Relaxed structures from a DFT study of gaseous CH3CHFCH3; name: 2-fluoropropane

They can include metastable forms and fragments. An ion may have rearranged or come apart. Learned potentials proposed many of the starting structures.

The neutral form of the molecule with SMILES CC(F)C (3 C, 1 F and 7 H atoms, singlet), relaxed in ωB97X-D3(BJ):
11
pbc="F F F"
C -1.269 -0.05 -0.239
C 0.003 0.017 0.581
F 0.003 1.23 1.29
C 1.267 -0.043 -0.251
H -2.145 0.049 0.405
H -1.328 -1.008 -0.762
H -1.284 0.753 -0.98
H 0.009 -0.772 1.34
H 1.327 -1 -0.775
H 1.27 0.761 -0.992
H 2.148 0.062 0.384

The cation of the molecule with SMILES CC(F)C (3 C, 1 F and 7 H atoms, charge +1, doublet), relaxed in ωB97X-D3(BJ):
11
pbc="F F F"
C 1.248 0.656 0.374
C -0.104 -0.133 -0.694
F 0.535 -1.122 -1.258
C -1.192 -0.503 0.229
H 2.014 0.818 -0.38
H 1.414 -0.156 1.077
H 0.726 1.535 0.744
H -0.168 0.742 -1.353
H -1.57 0.36 0.776
H -2 -0.883 -0.419
H -0.904 -1.314 0.902

The neutral form of the molecule with SMILES [CH2]C(C)F (3 C, 1 F and 6 H atoms, doublet), relaxed in ωB97X-D3(BJ):
10
pbc="F F F"
C 1.359 0.341 0.125
C 0.172 -0.52 -0.092
C -1.152 0.213 0.037
F 0.249 -1.087 -1.375
H 2.305 0.069 -0.324
H 1.312 1.177 0.811
H 0.188 -1.376 0.601
H -1.981 -0.472 -0.148
H -1.253 0.62 1.046
H -1.199 1.034 -0.68

The anion of the molecule with SMILES [CH2]C(C)F (3 C, 1 F and 6 H atoms, charge -1, singlet), relaxed in ωB97X-D3(BJ):
10
pbc="F F F"
C 1.462 -0.287 0.12
C 0.197 0.113 0.232
C -0.871 -0.302 -0.739
F -1.143 1.799 2.124
H 1.793 -0.942 -0.688
H 2.216 0.028 0.836
H -0.163 0.78 1.046
H -1.325 0.584 -1.193
H -0.489 -0.957 -1.532
H -1.678 -0.817 -0.207
